Relaxed structures: Pnma GeSe(100) on Fm-3m PbSe(111)

2 cells of GeSe(100) on 2 of PbSe(111), with [001] along [1-10]; the film is strained by −0.6% and −4.9% in the plane and +1.4% along its normal. The learned potential PET-MAD placed the film on the substrate, for up to three pairs of terminations. DFT then relaxed up to 6 Å on each side of the interface, with the rest of the substrate held and the rest of the film rigid, and the same atoms of each slab alone.

The strained slab of Pnma GeSe(100) alone (20 Ge and 20 Se atoms), relaxed in r2SCAN+rVV10:
40
Lattice="-2.1726 3.763 0 -6.5178 -3.763 0 0 0 38.4" pbc="T T F"
Ge -6.376 -0.335 6.746
Ge -3.119 1.545 6.747
Se -3.436 -1.666 6.907
Se -0.176 0.215 6.911
Se -6.149 -0.72 9.232
Se -2.89 1.163 9.233
Ge -3.658 -1.274 9.41
Ge -0.4 0.607 9.415
Ge -6.894 0.779 12.294
Ge -3.635 2.661 12.294
Se -7.677 -1.637 12.537
Se -4.418 0.244 12.537
Se -4.959 -2.579 14.821
Se -1.7 -0.697 14.821
Ge -7.437 -2.045 15.067
Ge -4.178 -0.163 15.067
Ge -6.283 -0.298 17.822
Ge -3.024 1.583 17.822
Se -6.585 -3.526 18.068
Se -3.326 -1.644 18.068
Se -6.046 -0.706 20.349
Se -2.787 1.175 20.349
Ge -6.829 -3.121 20.596
Ge -3.57 -1.239 20.596
Ge -6.894 0.779 23.351
Ge -3.635 2.661 23.351
Se -7.677 -1.637 23.594
Se -4.418 0.244 23.594
Se -4.959 -2.579 25.878
Se -1.7 -0.697 25.878
Ge -7.437 -2.045 26.124
Ge -4.178 -0.163 26.124
Ge -6.337 -0.284 29.034
Ge -3.078 1.597 29.034
Se -6.65 -3.501 29.205
Se -3.391 -1.619 29.205
Se -6.103 -0.685 31.537
Se -2.844 1.196 31.537
Ge -6.871 -3.116 31.707
Ge -3.612 -1.234 31.707
